Relaxed structures from a DFT study of these cases:
- an O vacancy with added S near the interface of amorphous Al2O3 on amorphous InGaZnO4
- an O vacancy near the interface of amorphous Al2O3 on amorphous InGaZnO4

They can include metastable forms and reference structures, such as a clean host or a free molecule. Learned potentials proposed many of the starting structures, and made any amorphous part.

A periodic cell (Al52Ga20In20O157SZn20, charge +2), relaxed in r2SCAN:
270
Lattice="11 0 0 0 11 0 0 0 25.6374" pbc="T T T"
Ga 8.388 3.685 0.24
O 0.18 9.924 0.229
O 7.447 9.325 0.26
In 2.561 3.91 0.457
Zn 6.764 0.121 0.599
Zn 3.538 0.515 0.683
O 9.05 5.284 0.948
In 3.427 7.553 0.997
O 5.626 2.998 1.09
Ga 5.634 4.87 1.111
O 3.888 5.464 1.145
In 10.976 6.096 1.061
O 1.346 7.727 1.07
In 9.328 8.999 1.126
O 2.999 2.184 1.618
O 9.098 2.628 1.582
O 0.398 0.924 1.725
Zn 0.019 2.858 1.661
O 3.283 9.765 1.658
Zn 1.41 9.76 1.804
O 0.971 4.471 2.127
O 5.636 0.307 2.168
S 5.637 7.864 2.241
O 9.745 7.413 2.539
Ga 5.825 2.065 2.603
O 6.626 5.024 2.625
O 8.818 10.463 2.601
Zn 8.456 5.737 2.809
Ga 10.398 0.267 3.113
Ga 2.914 2.018 3.439
In 4.451 10.026 3.441
Zn 8.854 2.903 3.48
O 0.45 9.687 3.506
O 5.126 7.058 3.643
O 1.361 6.726 3.653
O 7.187 2.013 3.815
O 4.653 2.656 3.907
Ga 1.446 4.849 3.919
Ga 10.927 7.867 3.913
Zn 5.263 4.938 4.035
O 2.965 0.349 4.168
O 9.32 4.591 4.221
O 1.617 2.954 4.286
O 9.998 1.449 4.449
Zn 3.17 6.98 4.437
In 7.758 0.076 4.483
O 3.327 5.057 4.521
O 6.096 9.815 4.713
O 3.236 8.781 5.006
Zn 1.731 10.059 4.977
O 8.027 6.976 5.233
In 6.256 7.912 5.405
Ga 5.771 2.447 5.513
Zn 0.117 2.802 5.59
O 6.239 4.261 5.58
O 10.859 8.002 5.714
O 0.903 4.825 5.813
O 9.01 10.121 5.848
In 8.349 5 5.992
O 6.902 1.164 6.198
In 2.83 3.929 6.309
O 4.872 6.741 6.367
O 4.192 2.238 6.57
Zn 0.414 6.411 6.724
O 1.044 10.624 6.729
In 8.995 8.209 6.767
In 10.001 0.467 7.071
Zn 2.797 0.84 7.054
O 1.508 2.439 7.128
O 9.762 2.585 7.085
In 3.73 8.278 7.084
O 9.578 6.194 7.446
O 4.201 10.329 7.37
Zn 5.65 5.262 7.47
O 6.952 8.696 7.547
O 1.791 7.582 7.667
In 6.409 10.827 7.708
O 7.479 4.447 7.83
Ga 0.898 9.208 7.921
O 3.952 4.417 8.012
O 8.405 0.33 8.481
In 8.035 2.532 8.509
O 10.177 8.916 8.51
Ga 4.367 2.663 8.565
O 6.027 1.865 8.702
In 0.263 3.071 8.739
O 3.33 1.103 9.114
Zn 8.62 5.503 9.057
O 10.907 0.983 9.218
O 4.188 8.297 9.168
O 5.904 6.066 9.31
Ga 3.913 10.191 9.315
O 1.96 9.703 9.391
O 9.478 3.805 9.645
In 6.316 8.115 9.57
Zn 2.226 7.599 9.709
O 5.774 10.331 9.812
Zn 1.602 0.528 9.98
O 1.644 3.905 10.015
Ga 9.975 7.946 10.133
O 8.29 7.117 10.166
O 4.49 3.395 10.403
Ga 4.672 5.254 10.381
O 0.453 6.94 10.43
In 9.359 0.215 10.459
Zn 6.044 1.3 10.58
O 7.939 1.755 10.663
O 3.169 6.352 10.818
Ga 2.832 3.011 11.191
O 9.74 9.369 11.312
O 2.095 1.394 11.587
In 1.184 5.331 11.637
In 9.143 3.068 11.704
O 3.431 9.356 11.777
O 5.406 5.892 12.046
Zn 7.463 6.389 11.962
Ga 4.246 7.487 11.979
O 5.931 8.428 12.01
O 5.194 1.183 12.262
O 10.97 3.653 12.309
O 10.075 1.002 12.405
Zn 5.049 10.283 12.412
O 8.118 4.686 12.451
O 2.776 4.171 12.594
Ga 0.857 1.261 12.908
Ga 9.804 8.951 13.129
Ga 2.291 9.121 13.25
O 8.326 7.769 13.259
Zn 4.33 4.839 13.431
O 0.545 8.292 13.404
O 3.229 7.378 13.483
Ga 5.969 2.011 13.669
O 7.835 2.208 13.732
O 0.533 5.632 13.652
Ga 6.71 8.441 13.814
O 1.506 10.764 13.783
O 5.877 3.812 14.001
Al 0.028 4.007 14.105
Al 7.722 4.11 14.072
O 6.284 10.203 14.076
O 0.698 2.341 14.355
Al 0.629 7.016 14.648
O 9.515 10.004 14.607
In 9.327 1.115 14.786
O 9.387 3.846 14.874
O 7.427 5.615 15.059
O 3.106 9.277 15.057
O 5.702 7.626 15.234
O 4.098 5.709 15.306
Al 3.619 7.54 15.294
O 5.329 1.462 15.358
Al 1.907 10.48 15.515
O 10.205 7.291 15.635
O 3.033 3.389 15.741
O 1.962 6.798 15.736
Al 6.191 10.949 15.673
Al 5.785 5.733 15.83
O 0.663 4.258 15.984
Al 2.437 5.054 16.029
Al 8.644 6.526 16.021
Al 1.361 2.51 16.052
Al 9.817 9.028 16.126
O 7.828 0.353 16.221
O 2.215 0.995 16.262
O 8.146 8.272 16.323
O 0.496 9.697 16.309
Al 4.576 2.785 16.351
O 10.481 1.895 16.538
Al 9.756 3.598 16.683
O 5.7 4.135 16.759
O 5.527 9.778 16.798
Al 6.485 8.23 16.924
O 8.912 5.196 17.204
O 8.032 2.873 17.255
O 3.937 7.691 17.267
O 6.605 6.402 17.39
Al 7.229 4.396 17.618
O 2.741 10.211 17.735
Al 7.873 1.208 17.761
O 2.494 5.212 17.806
Al 4.177 9.331 17.826
O 4.262 1.973 17.875
O 1.524 2.591 18.02
Al 1.01 9.612 18.008
Al 2.624 1.076 18.091
Al 2.702 6.883 18.285
O 10.14 9.114 18.404
O 10.319 3.554 18.487
O 1.351 7.978 18.531
O 6.449 0.597 18.628
Al 10.857 1.807 18.591
Al 1.163 4.308 18.64
O 6.707 8.521 18.706
O 0.82 0.199 18.804
O 9.284 0.86 18.75
O 0.138 5.763 18.933
Al 7.196 6.819 19.144
Al 9.447 5.08 19.187
Al 10.683 7.468 19.228
O 7.437 4.79 19.341
O 8.937 6.873 19.299
Al 5.072 1.577 19.42
O 4.54 9.387 19.63
Al 9.481 10.315 19.565
Al 6.364 10.02 19.738
O 3.316 0.947 19.852
O 3.458 6.751 19.893
O 1.943 4.224 20.321
O 0.439 1.92 20.406
O 5.904 2.89 20.428
O 5.955 6.444 20.384
O 7.988 10.186 20.421
Al 0.946 0.194 20.675
Al 4.833 7.81 20.695
Al 6.155 4.694 20.795
O 2.079 9.746 20.849
O 5.568 0.408 20.862
O 9.709 4.74 20.92
Al 3.724 10.54 20.879
Al 2.947 5.513 21.042
O 0.061 7.517 20.969
O 10.424 10.342 21.02
Al 1.299 2.991 21.436
O 6.186 8.833 21.466
Al 6.613 1.729 21.69
Al 0.029 5.784 21.741
Al 1.621 8.161 21.745
O 4.388 4.698 21.768
O 3.642 8.086 22.035
O 1.774 6.288 22.099
Al 7.619 9.662 22.05
O 8.221 2.418 22.168
Al 8.855 4.222 22.389
O 7.123 4.896 22.373
O 0.962 0.459 22.491
O 2.67 2.432 22.482
O 0.421 3.966 22.574
O 3.808 10.917 22.68
Al 10.573 10.253 22.819
O 7.123 0.199 22.938
Al 4.118 3.333 22.872
O 9.031 9.084 22.95
O 5.527 2.229 23.055
O 9.823 5.929 23.069
O 0.702 8.846 23.244
Al 2.42 0.823 23.29
Al 5.369 0.065 23.533
Al 9.374 7.479 23.7
Al 4.15 8.149 23.672
Al 8.584 1.617 23.753
Al 6.619 5.76 23.84
O 9.95 0.52 24.113
O 9.297 3.519 24.141
O 5.409 9.357 24.106
O 7.708 7.121 24.172
Al 0.093 3.91 24.272
O 5.296 6.9 24.335
O 4.095 3.514 24.622
O 2.796 8.222 24.738
Al 6.563 8.262 24.827
O 2.105 0.496 24.954
Al 5.675 2.547 24.976
Al 0.97 8.468 24.997
O 5.125 0.791 25.137
O 7.46 1.931 25.12
O 6.682 4.558 25.145
O 1.051 5.115 25.129
O 10.252 7.68 25.219
O 0.548 2.563 25.32
Al 0.382 0.742 25.473

A periodic cell (Al52Ga20In20O157SZn20, charge +3, net moment 1 μB), relaxed in r2SCAN:
270
Lattice="11 0 0 0 11 0 0 0 25.6374" pbc="T T T"
O 0.163 9.923 0.212
O 7.447 9.213 0.346
Ga 8.286 3.93 0.38
In 2.295 3.767 0.462
Zn 6.818 0.027 0.572
Ga 5.127 4.674 0.563
Zn 3.583 0.412 0.682
In 10.793 6.078 1.038
O 5.727 2.945 1.063
O 3.546 5.365 1.149
O 1.089 7.761 1.122
In 9.368 8.988 1.139
In 3.083 7.397 1.246
O 8.782 5.489 1.311
O 3.021 2.12 1.585
O 8.976 2.746 1.596
O 3.276 9.603 1.641
O 0.359 0.918 1.749
Zn 10.876 2.822 1.73
Zn 1.407 9.88 1.757
O 5.528 0.181 2.053
O 0.82 4.471 2.143
S 6.203 7.024 2.096
O 6.028 5.415 2.223
Ga 5.817 1.914 2.52
O 9.86 7.506 2.645
O 8.884 10.467 2.586
O 4.777 7.556 2.664
Ga 10.441 0.237 3.201
Zn 8.721 5.987 3.272
Ga 2.922 1.981 3.402
In 4.426 9.894 3.41
Zn 8.789 2.847 3.522
O 1.634 6.787 3.529
O 0.581 9.741 3.532
O 7.195 1.84 3.703
O 4.693 2.617 3.824
Ga 1.55 4.896 3.828
Ga 0.184 7.909 3.871
Zn 5.251 4.628 3.951
O 3.039 0.322 4.123
O 1.702 3 4.258
O 9.464 4.429 4.321
O 6.231 9.465 4.311
O 3.439 5.045 4.434
In 7.732 10.899 4.387
O 10.066 1.44 4.529
Zn 3.377 6.941 4.52
O 3.32 8.763 5.002
Zn 1.833 10.084 5.031
O 8.09 6.741 5.085
O 6.391 4.097 5.411
Ga 5.765 2.326 5.476
Zn 0.088 2.998 5.503
In 6.455 7.875 5.532
O 1.008 4.933 5.707
O 10.97 7.958 5.664
O 9.058 10.069 5.775
O 6.756 0.902 6.025
In 8.458 4.821 6.088
In 2.844 3.912 6.247
O 4.901 6.723 6.219
O 4.185 2.228 6.515
In 9.144 8.193 6.746
O 1.065 10.667 6.723
Zn 0.51 6.428 6.768
In 10.007 0.596 6.869
O 9.682 2.755 7.014
Zn 2.775 0.879 7.072
O 1.454 2.506 7.071
In 3.797 8.283 7.091
O 9.637 6.178 7.437
O 4.226 10.34 7.359
Zn 5.651 5.319 7.498
O 7.038 8.652 7.517
O 1.841 7.641 7.687
In 6.455 10.822 7.744
O 3.976 4.427 7.925
O 7.426 4.489 7.864
Ga 0.941 9.281 7.958
O 8.464 0.399 8.363
Ga 4.401 2.699 8.536
O 10.224 8.911 8.517
O 6.057 1.882 8.64
In 8.064 2.579 8.563
In 0.278 3.138 8.723
O 10.942 1.05 9.144
O 3.349 1.156 9.074
Zn 8.626 5.54 9.071
O 4.234 8.325 9.165
O 5.903 6.114 9.316
Ga 3.932 10.223 9.297
O 1.999 9.764 9.42
In 6.357 8.145 9.64
O 9.497 3.848 9.659
Zn 2.269 7.619 9.722
O 5.804 10.363 9.799
Zn 1.616 0.608 9.966
O 1.671 3.947 10.01
Ga 10.014 7.954 10.15
O 8.322 7.13 10.191
In 9.418 0.221 10.365
O 4.526 3.435 10.371
Ga 4.728 5.289 10.44
O 0.499 6.958 10.44
Zn 6.067 1.323 10.563
O 7.965 1.752 10.624
O 3.217 6.382 10.837
Ga 2.869 3.053 11.176
O 9.745 9.392 11.295
O 2.148 1.434 11.581
In 9.178 3.043 11.718
In 1.202 5.348 11.652
O 3.453 9.372 11.791
Zn 7.532 6.404 12.007
Ga 4.27 7.52 12.006
O 5.95 8.472 12.013
O 5.454 5.928 12.09
O 5.222 1.216 12.249
O 10.117 1.018 12.288
O 0.025 3.624 12.325
Zn 5.042 10.324 12.44
O 8.168 4.685 12.456
O 2.807 4.197 12.596
Ga 0.864 1.313 12.867
Ga 9.814 9.015 13.12
Ga 2.291 9.14 13.243
O 8.344 7.81 13.279
O 0.545 8.326 13.405
Zn 4.344 4.866 13.461
O 3.23 7.391 13.493
O 0.479 5.657 13.639
Ga 5.996 2.026 13.668
O 7.868 2.214 13.717
O 1.525 10.806 13.742
Ga 6.722 8.481 13.82
O 5.902 3.829 13.998
Al 0.029 4.014 14.113
Al 7.739 4.124 14.074
O 6.281 10.236 14.096
O 0.608 2.288 14.392
Al 0.619 7.04 14.639
O 9.524 10.067 14.602
In 9.366 1.175 14.827
O 9.388 3.845 14.891
O 7.444 5.635 15.066
O 3.088 9.297 15.063
O 5.703 7.653 15.236
O 4.094 5.731 15.334
Al 3.6 7.559 15.304
O 5.341 1.497 15.361
Al 1.9 10.528 15.469
O 1.95 6.802 15.728
O 10.216 7.343 15.652
Al 6.201 10.986 15.693
O 3.026 3.413 15.761
Al 5.79 5.771 15.822
O 0.66 4.268 15.948
Al 8.652 6.577 16.013
Al 1.359 2.523 16.08
Al 2.414 5.071 16.062
Al 9.819 9.087 16.13
O 7.84 0.403 16.24
O 2.226 1.01 16.276
O 8.144 8.322 16.305
O 0.502 9.759 16.289
Al 4.582 2.814 16.354
O 10.497 1.932 16.611
Al 9.795 3.651 16.692
O 5.709 4.167 16.751
O 5.524 9.81 16.812
Al 6.49 8.269 16.916
O 8.959 5.254 17.207
O 8.066 2.931 17.278
O 3.921 7.706 17.292
O 6.622 6.439 17.379
Al 7.241 4.451 17.589
Al 7.887 1.264 17.776
O 2.766 10.236 17.791
O 4.274 2.005 17.883
O 2.398 5.243 17.853
Al 4.191 9.341 17.858
O 1.548 2.619 18.044
Al 1.026 9.659 17.979
Al 2.637 1.101 18.107
Al 2.685 6.909 18.316
O 1.301 7.986 18.447
O 10.113 9.19 18.366
O 10.38 3.646 18.488
O 6.459 0.641 18.636
Al 10.867 1.839 18.597
O 6.702 8.559 18.704
O 0.827 0.223 18.799
O 9.272 0.918 18.799
Al 1.181 4.292 18.796
Al 7.188 6.861 19.134
Al 9.421 5.1 19.192
Al 10.662 7.573 19.189
O 7.433 4.848 19.31
O 0.186 5.804 19.316
O 8.948 6.91 19.265
Al 5.081 1.631 19.43
Al 9.467 10.358 19.585
O 4.565 9.407 19.68
Al 6.367 10.082 19.717
O 3.336 0.99 19.878
O 3.425 6.771 19.93
O 0.455 1.939 20.387
O 5.893 2.96 20.435
O 5.963 6.489 20.401
O 7.976 10.112 20.442
O 1.955 4.149 20.456
Al 0.968 0.22 20.663
Al 6.222 4.739 20.79
Al 4.801 7.812 20.785
O 5.608 0.471 20.883
O 9.63 4.703 20.892
O 0.004 7.792 20.914
O 2.111 9.759 20.854
Al 3.74 10.58 20.884
O 10.418 10.435 21.028
Al 2.895 5.529 21.097
Al 10.863 6.019 21.412
Al 1.2 2.944 21.568
O 6.093 8.845 21.617
Al 6.538 1.835 21.734
Al 1.607 8.197 21.759
O 4.35 4.793 21.878
O 1.592 6.294 21.995
Al 7.607 9.574 22.067
O 3.593 7.962 22.154
O 8.203 2.303 22.316
O 7.2 4.842 22.32
O 1.019 0.495 22.479
Al 9.018 4.125 22.451
O 2.631 2.526 22.673
O 10.999 3.576 22.654
O 3.835 10.891 22.689
Al 10.609 10.25 22.799
O 9.847 6.041 22.891
O 9.056 9.068 22.924
Al 4.104 3.441 22.986
O 7.068 0.025 23.061
O 5.546 2.405 23.103
Al 2.462 0.829 23.328
O 0.75 8.89 23.266
Al 5.334 10.694 23.608
Al 8.4 1.234 23.745
Al 9.299 7.465 23.666
Al 6.663 5.663 23.769
Al 4.064 7.85 23.819
O 9.955 0.457 24.1
O 7.643 7.075 24.182
Al 10.938 3.872 24.338
O 5.28 9.082 24.342
O 9.168 3.881 24.365
O 5.236 6.601 24.433
O 4.123 3.6 24.781
Al 5.773 2.376 24.944
O 2.69 7.954 24.854
O 2.093 0.498 24.987
Al 0.902 8.411 25.001
O 5.076 0.691 25.051
O 6.659 4.46 25.083
O 0.899 5.099 25.131
Al 6.475 8.015 25.116
O 7.46 1.668 25.162
O 10.169 7.653 25.188
O 0.476 2.546 25.388
Al 0.348 0.72 25.464

A periodic cell (Al52Ga20In20O157SZn20, charge +4), relaxed in r2SCAN:
270
Lattice="11 0 0 0 11 0 0 0 25.6374" pbc="T T T"
O 0.133 9.913 0.236
O 7.421 9.279 0.281
Ga 8.238 3.76 0.363
In 2.294 3.739 0.486
Ga 5.139 4.858 0.536
Zn 6.787 0.097 0.559
Zn 3.584 0.409 0.682
In 10.716 6.029 1.024
O 1.035 7.724 1.124
In 9.311 8.954 1.138
O 5.847 3.158 1.154
O 3.495 5.317 1.212
In 3.023 7.348 1.214
O 8.732 5.344 1.282
O 3.087 2.118 1.604
O 8.984 2.627 1.635
O 3.281 9.574 1.635
O 0.404 0.891 1.784
Zn 10.868 2.79 1.753
Zn 1.409 9.857 1.763
S 6.098 6.633 1.94
O 5.542 0.258 2.074
O 0.779 4.441 2.164
O 4.817 7.448 2.433
Ga 5.812 2.006 2.545
O 8.894 10.436 2.593
O 9.765 7.433 2.652
Ga 10.454 0.202 3.21
O 6.505 5.801 3.238
Zn 8.64 5.872 3.275
Ga 2.942 1.946 3.417
In 4.479 9.856 3.357
Zn 8.784 2.794 3.549
O 1.557 6.742 3.548
O 0.571 9.685 3.536
O 7.171 1.824 3.764
Ga 1.507 4.849 3.842
O 4.684 2.634 3.882
Ga 0.101 7.865 3.872
O 3.074 0.266 4.092
Zn 5.237 4.64 4.234
O 6.3 9.293 4.151
O 1.705 2.951 4.269
O 9.402 4.391 4.358
In 7.705 10.833 4.357
O 3.388 5.04 4.485
Zn 3.271 6.921 4.524
O 10.076 1.386 4.556
O 3.395 8.722 4.98
Zn 1.874 10.024 5
O 8.179 6.767 5.284
Ga 5.728 2.223 5.517
Zn 0.084 2.928 5.52
In 6.454 7.803 5.498
O 6.37 3.981 5.642
O 0.961 4.866 5.716
O 10.977 7.931 5.676
O 9.03 10.03 5.775
O 6.583 0.684 5.951
In 8.52 4.781 6.182
O 4.93 6.659 6.223
In 2.803 3.846 6.261
O 4.128 2.15 6.534
O 1.074 10.61 6.686
Zn 0.526 6.39 6.768
In 9.14 8.14 6.758
In 10.003 0.543 6.868
O 9.653 2.713 7.015
Zn 2.756 0.8 7.102
O 1.421 2.443 7.084
In 3.842 8.213 7.112
O 4.189 10.265 7.39
Zn 5.681 5.208 7.503
O 9.713 6.126 7.517
O 7.002 8.61 7.505
O 1.87 7.6 7.661
In 6.439 10.762 7.761
O 3.963 4.373 7.91
Ga 0.947 9.229 7.925
O 7.486 4.486 7.959
O 8.445 0.373 8.343
Ga 4.381 2.647 8.534
O 10.226 8.888 8.498
O 6.052 1.843 8.604
In 8.062 2.552 8.59
In 0.283 3.082 8.747
O 10.942 0.98 9.096
O 3.347 1.096 9.095
Zn 8.707 5.501 9.147
O 4.229 8.272 9.194
O 5.864 6.08 9.295
Ga 3.915 10.159 9.344
O 1.972 9.707 9.412
In 6.352 8.091 9.638
O 9.53 3.782 9.693
Zn 2.248 7.574 9.714
O 5.811 10.315 9.795
Zn 1.601 0.547 9.977
O 1.683 3.917 10.001
Ga 10.013 7.94 10.141
O 8.314 7.12 10.188
In 9.412 0.199 10.343
O 4.529 3.403 10.356
Ga 4.713 5.262 10.441
O 0.478 6.915 10.413
Zn 6.055 1.291 10.546
O 7.95 1.72 10.62
O 3.197 6.354 10.844
Ga 2.879 3.023 11.174
O 9.735 9.378 11.274
O 2.133 1.415 11.564
In 1.202 5.317 11.644
O 3.461 9.394 11.749
In 9.168 2.998 11.751
Zn 7.525 6.404 12.027
Ga 4.268 7.512 11.991
O 5.949 8.46 12.01
O 5.446 5.919 12.077
O 10.132 1.003 12.221
O 5.226 1.211 12.239
O 0.03 3.599 12.332
O 8.181 4.683 12.441
Zn 5.044 10.32 12.453
O 2.816 4.172 12.588
Ga 0.851 1.329 12.856
Ga 9.815 9.031 13.11
Ga 2.296 9.166 13.221
O 8.346 7.824 13.271
O 0.548 8.342 13.373
Zn 4.345 4.852 13.466
O 3.229 7.428 13.475
O 0.472 5.662 13.615
Ga 6.015 2.024 13.652
O 7.894 2.215 13.698
O 1.525 10.822 13.727
Ga 6.726 8.493 13.821
O 5.917 3.826 13.974
Al 0.023 4.022 14.112
Al 7.742 4.142 14.067
O 6.287 10.251 14.091
O 0.564 2.272 14.4
Al 0.62 7.054 14.607
O 9.527 10.091 14.587
In 9.375 1.194 14.866
O 9.382 3.866 14.891
O 7.438 5.661 15.047
O 3.092 9.324 15.047
O 5.701 7.679 15.233
O 5.35 1.517 15.348
O 4.096 5.754 15.312
Al 3.596 7.586 15.294
Al 1.901 10.551 15.457
O 10.217 7.367 15.621
Al 6.202 0.006 15.69
O 3.027 3.435 15.746
O 1.948 6.821 15.7
Al 5.788 5.806 15.818
O 0.664 4.284 15.927
Al 8.655 6.601 15.989
Al 1.358 2.543 16.079
Al 2.415 5.094 16.051
Al 9.824 9.106 16.114
O 7.84 0.424 16.247
O 2.225 1.032 16.27
Al 4.586 2.837 16.34
O 8.148 8.344 16.29
O 0.502 9.786 16.282
O 10.498 1.961 16.627
Al 9.794 3.681 16.693
O 5.712 4.195 16.733
O 5.523 9.835 16.808
Al 6.495 8.298 16.91
O 8.96 5.286 17.192
O 8.066 2.961 17.271
O 3.913 7.733 17.285
O 6.622 6.468 17.372
Al 7.243 4.484 17.575
Al 7.883 1.297 17.78
O 2.395 5.276 17.842
O 2.766 10.265 17.792
O 4.276 2.035 17.871
Al 4.189 9.366 17.857
O 1.554 2.649 18.041
Al 1.024 9.692 17.974
Al 2.641 1.129 18.101
Al 2.684 6.938 18.321
O 1.302 8.019 18.449
O 10.113 9.222 18.362
O 10.389 3.685 18.481
O 6.451 0.677 18.637
Al 10.869 1.873 18.597
O 6.706 8.594 18.697
O 0.823 0.253 18.802
O 9.271 0.958 18.801
Al 1.19 4.324 18.796
Al 7.192 6.898 19.125
Al 9.427 5.132 19.184
Al 10.661 7.609 19.187
O 7.445 4.878 19.296
O 0.196 5.84 19.324
O 8.952 6.939 19.255
Al 5.075 1.667 19.424
Al 9.469 10.395 19.578
O 4.567 9.443 19.683
Al 6.367 10.118 19.707
O 3.343 1.026 19.872
O 3.428 6.804 19.935
O 0.462 1.975 20.388
O 5.881 3.006 20.427
O 5.962 6.518 20.386
O 7.972 10.166 20.431
O 1.965 4.189 20.461
Al 0.955 0.255 20.668
Al 6.253 4.776 20.762
Al 4.807 7.849 20.784
O 5.615 0.509 20.896
O 9.642 4.727 20.88
O 10.989 7.826 20.916
O 2.103 9.803 20.869
Al 3.733 10.62 20.887
O 10.408 10.47 21.029
Al 2.9 5.571 21.111
Al 10.873 6.043 21.394
Al 1.199 2.989 21.565
O 6.118 8.863 21.613
Al 6.54 1.892 21.721
Al 1.59 8.234 21.758
O 4.34 4.849 21.928
O 1.591 6.338 21.995
Al 7.603 9.649 22.056
O 3.589 8.021 22.15
O 8.201 2.357 22.295
O 7.213 4.886 22.291
Al 9.034 4.161 22.444
O 0.99 0.526 22.494
O 2.605 2.573 22.704
O 10.997 3.601 22.658
O 3.812 10.981 22.687
Al 10.588 10.292 22.804
O 9.862 6.049 22.886
O 9.044 9.127 22.924
Al 4.09 3.475 22.998
O 7.083 0.101 23.083
O 5.521 2.412 23.101
Al 2.426 0.873 23.34
O 0.708 8.904 23.276
Al 9.329 7.503 23.611
Al 5.324 10.893 23.593
Al 6.656 5.719 23.725
Al 8.414 1.333 23.752
Al 4.037 7.975 23.819
O 9.939 0.498 24.128
O 7.651 7.139 24.07
Al 10.939 3.853 24.349
O 5.241 9.245 24.27
O 9.169 3.83 24.361
O 5.272 6.762 24.469
O 4.132 3.649 24.805
O 2.658 7.986 24.856
Al 6.52 8.204 24.869
O 2.088 0.491 25
Al 5.767 2.541 24.963
O 6.611 4.46 24.973
Al 0.858 8.412 25.01
O 5.098 0.818 25.099
O 7.464 1.811 25.177
O 0.891 5.082 25.154
O 10.12 7.649 25.189
O 0.485 2.533 25.413
Al 0.34 0.707 25.485
